Relaxed point defects in Ca2GaPN4 (I-4)

Each is one defect in a periodic cell, named by the atoms that it adds and removes. Nearby atoms may have rearranged, and its site needn't be the most stable one. Unless it was free, the lattice is the bulk crystal's, which may come from another functional.

One N vacancy (Ca16Ga8N31P8, net moment 1 μB), relaxed in r2SCAN:
63
Lattice="5.3257 5.3257 -6.9853 5.3257 5.3257 6.9853 5.3257 -5.3257 6.9853" pbc="T T T"
N 6.718 3.511 -4.205
N 7.225 6.701 -2.699
Ca 5.523 2.614 -1.837
Ga 8.011 5.208 -1.757
N 4.219 0.821 -0.995
N 9.56 6.081 -0.984
N 9.493 0.827 -0.74
N 6.534 4.485 -0.743
Ca 7.991 7.909 -0.278
Ca 2.906 2.799 -0.133
P 5.33 0.068 -0.021
P 10.553 -0.072 0.204
Ca 8.097 2.702 0.219
N 6.164 1.303 0.722
N 9.672 9.251 0.683
N 4.502 4.341 0.952
N 9.88 4.321 1.001
Ca 7.915 -0.055 1.659
Ca 2.424 0.069 1.654
Ga 5.324 2.731 1.714
Ga 10.777 2.664 1.657
Ca 7.924 5.408 1.734
Ga 10.614 7.968 1.764
N 3.719 1.908 2.431
N 9.148 1.852 2.569
N 6.825 3.512 2.647
N 9.156 7.13 2.702
N 6.789 -1.81 2.792
N 12.048 3.505 2.902
Ca 5.189 0.053 3.439
P 2.677 2.63 3.497
P 7.966 2.618 3.475
P 7.974 7.937 3.541
Ca 10.553 -0.002 3.645
Ca 10.517 5.277 3.55
N 12.534 6.633 4.138
N 7.103 1.402 4.217
N 7.098 6.704 4.265
N 3.485 -1.653 4.393
N 8.8 -1.616 4.487
N 8.725 3.712 4.472
Ca 10.723 2.68 5.094
Ga 7.95 -0.009 5.215
Ca 5.393 -2.672 5.287
Ga 7.953 5.305 5.269
Ga 13.347 5.284 5.256
Ca 5.48 2.719 5.464
N 9.56 0.815 5.966
N 11.84 4.491 6.212
N 6.577 -0.841 6.278
N 6.624 4.614 6.488
P 5.363 0.044 6.989
P 10.663 0.074 6.963
Ca 8.174 2.666 7.062
N 6.183 1.312 7.692
N 11.479 1.306 7.731
N 9.83 4.346 7.952
Ga 10.688 2.769 8.72
Ca 7.807 -0.003 8.791
N 9.086 1.903 9.407
Ca 10.552 0.003 10.291
P 7.977 2.613 10.419
N 8.878 -1.611 11.405
